Relaxed structures from a DFT study of Mn(MeCp)(CO)3 adsorbed on α-cristobalite SiO2(101) with 4.9 single silanols per nm²

They can include metastable forms and reference structures, such as a clean host or a free molecule. Learned potentials proposed many of the starting structures, and made any amorphous part.

A slab (C9H23MnO67Si32), relaxed in r2SCAN+rVV10 with the first 40 atoms held:
132
Lattice="12.8567 0 0 -2.0524 12.6918 0 0 0 29" pbc="T T F"
H 7.08 2.814 5
H 3.353 5.987 5
H -0.375 9.16 5
H 8.755 12.333 5
H 1.73 0.184 5.474
H 10.859 3.357 5.474
H 7.132 6.53 5.474
H 3.405 9.703 5.474
O 5.86 1.102 6.332
O 2.133 4.275 6.332
O 11.262 7.448 6.332
O 7.535 10.621 6.332
Si 6.589 2.542 6.355
Si 2.862 5.715 6.355
Si -0.866 8.888 6.355
Si 8.264 12.061 6.355
Si 2.254 0.294 6.843
O 9.267 0.518 6.773
Si 11.383 3.467 6.843
O 5.539 3.691 6.773
Si 7.656 6.64 6.843
O 1.812 6.864 6.773
Si 3.929 9.813 6.843
O 10.941 10.037 6.773
O 0 2.816 6.898
O 9.129 5.989 6.898
O 5.402 9.162 6.898
O 1.675 12.335 6.898
Si 5.232 0.017 7.345
O 2.383 1.84 7.29
Si 1.505 3.19 7.345
O 11.512 5.013 7.29
Si 10.634 6.363 7.345
O 7.785 8.186 7.29
Si 6.907 9.536 7.345
O 4.058 11.358 7.29
O 7.806 2.577 7.414
O 4.078 5.75 7.414
O 0.351 8.923 7.414
O 9.48 12.096 7.414
Si 9.104 1.719 7.855
O 10.408 2.673 7.865
Si 5.373 4.892 7.851
O 6.68 5.843 7.865
Si 1.652 8.065 7.851
O 2.953 9.022 7.863
Si 10.78 11.239 7.851
O -0.774 12.193 7.864
O 5.256 0.656 8.824
O 1.519 3.841 8.818
O 10.661 6.976 8.837
O 6.943 10.169 8.827
O 5.137 4.325 9.344
O 1.469 7.495 9.35
O 8.91 1.155 9.36
O 10.591 10.675 9.354
O 0.08 2.163 10.22
O 5.505 8.477 10.229
O 1.746 11.683 10.238
Si 4.586 0.406 10.265
Si 0.856 3.589 10.263
O 9.182 5.34 10.277
Si 10.008 6.735 10.29
Si 6.274 9.901 10.265
O 3.57 1.608 10.609
O -0.17 4.782 10.618
O 9.001 7.959 10.609
O 5.244 11.102 10.593
Si 9.378 1.35 10.899
Si 5.642 4.502 10.871
Si 1.943 7.706 10.884
Si 11.063 10.881 10.889
O 7.111 3.859 11.027
O 10.859 0.753 11.134
O 3.417 7.096 11.125
O -0.323 10.271 11.139
O 9.473 2.905 11.318
O 5.783 6.061 11.28
O 2.063 9.273 11.261
O -1.684 12.444 11.287
O 5.756 0.412 11.385
Si 12.408 1.143 11.368
O 2.026 3.603 11.375
Si 8.629 4.283 11.374
O 11.161 6.741 11.421
Si 4.966 7.45 11.372
O 7.425 9.925 11.404
Si 1.225 10.645 11.376
Si 5.014 12.226 11.735
O 8.347 0.521 11.841
Si 3.331 2.733 11.754
O 4.612 3.718 11.841
Si -0.354 5.9 11.787
O 0.887 6.937 11.826
Si 8.758 9.073 11.756
O 10.008 10.099 11.834
O -0.259 1.853 12.819
O 8.781 5.006 12.822
O 5.188 8.159 12.826
O 1.436 11.331 12.842
H 0.632 1.876 13.197
O 2.963 2.024 13.169
O -0.489 5.211 13.239
H 6.08 8.092 13.192
O 8.45 8.351 13.182
H 2.335 11.288 13.193
O 4.667 11.494 13.152
H -0.675 4.268 13.283
H 8.81 7.464 13.311
H 4.989 10.591 13.267
H 8.615 12.075 13.309
H 3.311 1.147 13.354
H 9.08 4.45 13.552
H -1.583 11.562 14.046
C 8.492 11.852 14.357
O 9.914 2.954 14.548
H 10.883 9.902 14.484
H 6.359 12.416 14.733
C 10.88 10.933 14.845
C 10.293 2.012 15.108
C 7.293 12.032 15.113
C 9.493 11.329 15.222
O 0.796 1.464 15.693
H -1.301 10.998 15.697
C 12.554 1.133 15.814
Mn 10.879 0.575 15.937
C 7.553 11.629 16.443
C 8.912 11.203 16.517
H 6.852 11.658 17.263
H 9.418 10.839 17.397
C 10.65 1.299 17.544
O 10.49 1.746 18.592

A slab (C9H23MnO67Si32), relaxed in r2SCAN+rVV10 with the first 40 atoms held:
132
Lattice="12.8567 0 0 -2.0524 12.6918 0 0 0 29" pbc="T T F"
H 7.08 2.814 5
H 3.353 5.987 5
H -0.375 9.16 5
H 8.755 12.333 5
H 1.73 0.184 5.474
H 10.859 3.357 5.474
H 7.132 6.53 5.474
H 3.405 9.703 5.474
O 5.86 1.102 6.332
O 2.133 4.275 6.332
O 11.262 7.448 6.332
O 7.535 10.621 6.332
Si 6.589 2.542 6.355
Si 2.862 5.715 6.355
Si -0.866 8.888 6.355
Si 8.264 12.061 6.355
Si 2.254 0.294 6.843
O 9.267 0.518 6.773
Si 11.383 3.467 6.843
O 5.539 3.691 6.773
Si 7.656 6.64 6.843
O 1.812 6.864 6.773
Si 3.929 9.813 6.843
O 10.941 10.037 6.773
O 0 2.816 6.898
O 9.129 5.989 6.898
O 5.402 9.162 6.898
O 1.675 12.335 6.898
Si 5.232 0.017 7.345
O 2.383 1.84 7.29
Si 1.505 3.19 7.345
O 11.512 5.013 7.29
Si 10.634 6.363 7.345
O 7.785 8.186 7.29
Si 6.907 9.536 7.345
O 4.058 11.358 7.29
O 7.806 2.577 7.414
O 4.078 5.75 7.414
O 0.351 8.923 7.414
O 9.48 12.096 7.414
Si 1.653 8.068 7.842
Si 9.105 1.718 7.854
O 10.408 2.673 7.864
Si 5.378 4.891 7.854
O 6.679 5.849 7.863
O 2.953 9.024 7.863
Si 10.78 11.236 7.853
O -0.776 12.194 7.863
O 5.263 0.666 8.818
O 1.496 3.818 8.837
O 10.657 6.999 8.826
O 6.918 10.182 8.824
O 1.472 7.483 9.334
O 10.599 10.641 9.344
O 8.906 1.146 9.352
O 5.192 4.313 9.351
Si 4.567 0.44 10.248
O 9.173 5.344 10.229
O 5.454 8.54 10.246
O 1.696 11.735 10.22
O 0.039 2.201 10.309
Si 0.836 3.609 10.295
Si 9.966 6.756 10.259
Si 6.25 9.951 10.271
O 3.566 1.666 10.562
O -0.148 4.842 10.645
O 8.954 7.973 10.578
O 5.239 11.162 10.613
Si 9.378 1.357 10.889
Si 5.665 4.537 10.888
Si 1.945 7.744 10.855
Si 11.059 10.865 10.883
O 10.839 0.726 11.132
O 7.129 3.92 11.144
O 3.399 7.109 11.148
O 5.78 6.109 11.231
O 2.082 9.316 11.189
O -0.322 10.266 11.154
O -1.684 12.437 11.223
O 9.507 2.923 11.258
O 5.712 0.441 11.39
Si 12.38 1.111 11.402
O 2.011 3.626 11.413
Si 8.677 4.302 11.378
O 11.11 6.772 11.403
Si 4.954 7.483 11.374
O 7.414 9.959 11.395
Si 1.223 10.673 11.355
Si 3.34 2.761 11.732
Si 8.732 9.084 11.74
O 8.312 0.592 11.838
O 4.594 3.774 11.834
Si -0.384 5.988 11.771
O 0.867 7.013 11.81
O 10.006 10.079 11.827
Si 4.991 12.288 11.754
O 8.923 5.001 12.827
O 5.158 8.137 12.847
O 1.478 11.333 12.824
O 12.562 1.7 12.9
O 3.028 2.005 13.144
H 2.394 11.304 13.14
H 0.608 1.778 13.228
H 9.78 4.848 13.242
O -0.66 5.367 13.244
H 2.79 5.834 13.246
H 6.049 8.105 13.221
O 8.39 8.349 13.15
O 4.607 11.596 13.177
H 3.388 1.119 13.266
H 8.743 7.464 13.296
H 5.126 10.854 13.503
H 0.091 5.071 13.77
H 2.719 8.582 13.818
H 0.981 8.499 14.127
O 6.1 4.957 14.338
C 2.494 5.815 14.284
C 1.968 8.351 14.573
H 2.69 3.647 14.824
C 5.231 5.371 14.972
C 2.437 4.653 15.121
C 2.106 6.947 15.055
H 2.077 9.06 15.394
Mn 3.872 6.036 15.897
C 4.635 7.632 15.943
O 5.105 8.687 15.938
C 2.028 5.075 16.409
C 1.826 6.483 16.376
H 1.513 7.102 17.203
H 1.911 4.44 17.274
C 4.578 5.557 17.456
O 5.01 5.238 18.474

A slab (C9H23MnO67Si32), relaxed in r2SCAN+rVV10 with the first 40 atoms held:
132
Lattice="12.8567 0 0 -2.0524 12.6918 0 0 0 29" pbc="T T F"
H 7.08 2.814 5
H 3.353 5.987 5
H -0.375 9.16 5
H 8.755 12.333 5
H 1.73 0.184 5.474
H 10.859 3.357 5.474
H 7.132 6.53 5.474
H 3.405 9.703 5.474
O 5.86 1.102 6.332
O 2.133 4.275 6.332
O 11.262 7.448 6.332
O 7.535 10.621 6.332
Si 6.589 2.542 6.355
Si 2.862 5.715 6.355
Si -0.866 8.888 6.355
Si 8.264 12.061 6.355
Si 2.254 0.294 6.843
O 9.267 0.518 6.773
Si 11.383 3.467 6.843
O 5.539 3.691 6.773
Si 7.656 6.64 6.843
O 1.812 6.864 6.773
Si 3.929 9.813 6.843
O 10.941 10.037 6.773
O 0 2.816 6.898
O 9.129 5.989 6.898
O 5.402 9.162 6.898
O 1.675 12.335 6.898
Si 5.232 0.017 7.345
O 2.383 1.84 7.29
Si 1.505 3.19 7.345
O 11.512 5.013 7.29
Si 10.634 6.363 7.345
O 7.785 8.186 7.29
Si 6.907 9.536 7.345
O 4.058 11.358 7.29
O 7.806 2.577 7.414
O 4.078 5.75 7.414
O 0.351 8.923 7.414
O 9.48 12.096 7.414
Si 9.101 1.719 7.851
O 10.408 2.669 7.865
Si 5.379 4.892 7.851
O 6.68 5.849 7.863
Si 1.651 8.066 7.851
O 2.954 9.02 7.864
Si 10.779 11.238 7.855
O -0.774 12.192 7.865
O 5.247 0.669 8.818
O 1.531 3.802 8.838
O 10.671 6.996 8.827
O 6.931 10.174 8.825
O 8.866 1.152 9.344
O 5.196 4.322 9.349
O 1.462 7.501 9.354
O 10.585 10.673 9.359
O 9.234 5.303 10.228
O 5.475 8.509 10.24
O 1.757 11.681 10.218
Si 4.584 0.416 10.262
O 0.054 2.167 10.281
Si 0.881 3.561 10.292
Si 10.003 6.727 10.265
Si 6.263 9.924 10.267
O 3.558 1.608 10.619
O -0.127 4.785 10.61
O 8.972 7.927 10.595
O 5.248 11.126 10.612
Si 9.372 1.328 10.872
Si 5.672 4.531 10.884
Si 1.936 7.707 10.887
Si 11.056 10.867 10.898
O 10.84 0.684 11.028
O 7.146 3.921 11.123
O 3.406 7.096 11.138
O -0.32 10.27 11.131
O 9.513 2.887 11.28
O 5.793 6.099 11.261
O 2.046 9.27 11.283
O -1.706 12.422 11.316
O 5.755 0.43 11.374
Si 12.359 1.107 11.376
O 2.034 3.568 11.422
Si 8.695 4.276 11.371
O 11.154 6.751 11.404
Si 4.954 7.47 11.377
O 7.433 9.928 11.387
Si 1.229 10.661 11.366
Si 8.745 9.051 11.737
O 8.34 0.546 11.841
Si 3.375 2.727 11.787
O 4.617 3.763 11.826
Si -0.37 5.9 11.757
O 0.881 6.925 11.833
O 10.025 10.039 11.841
Si 5.008 12.252 11.755
O 12.512 1.825 12.826
O 8.915 4.986 12.825
O 5.162 8.154 12.844
O 1.419 11.37 12.816
O 3.241 2.038 13.24
H 9.806 4.918 13.193
O -0.678 5.18 13.184
H 6.06 8.11 13.197
O 8.404 8.32 13.155
H 2.31 11.395 13.194
O 4.637 11.547 13.17
H 3.057 1.094 13.284
H -0.311 4.298 13.319
H 8.717 7.413 13.264
H -0.485 8.89 13.304
H 4.995 10.676 13.364
H -0.056 1.263 13.556
H 2.193 8.439 14.011
H 1.847 6.768 14.445
C -0.592 8.66 14.353
O -1.284 12.436 14.547
C 1.823 7.797 14.811
H 10.123 9.169 14.753
C 11.07 8.806 15.122
C -0.888 11.501 15.107
C 0.431 8.157 15.205
H 2.507 7.874 15.657
O 2.481 11.021 15.697
C 1.389 10.668 15.816
Mn -0.274 10.075 15.936
C 11.354 8.405 16.447
C -0.133 8.011 16.505
H 10.662 8.413 17.275
H 0.392 7.656 17.378
C -0.517 10.792 17.544
O -0.685 11.233 18.593
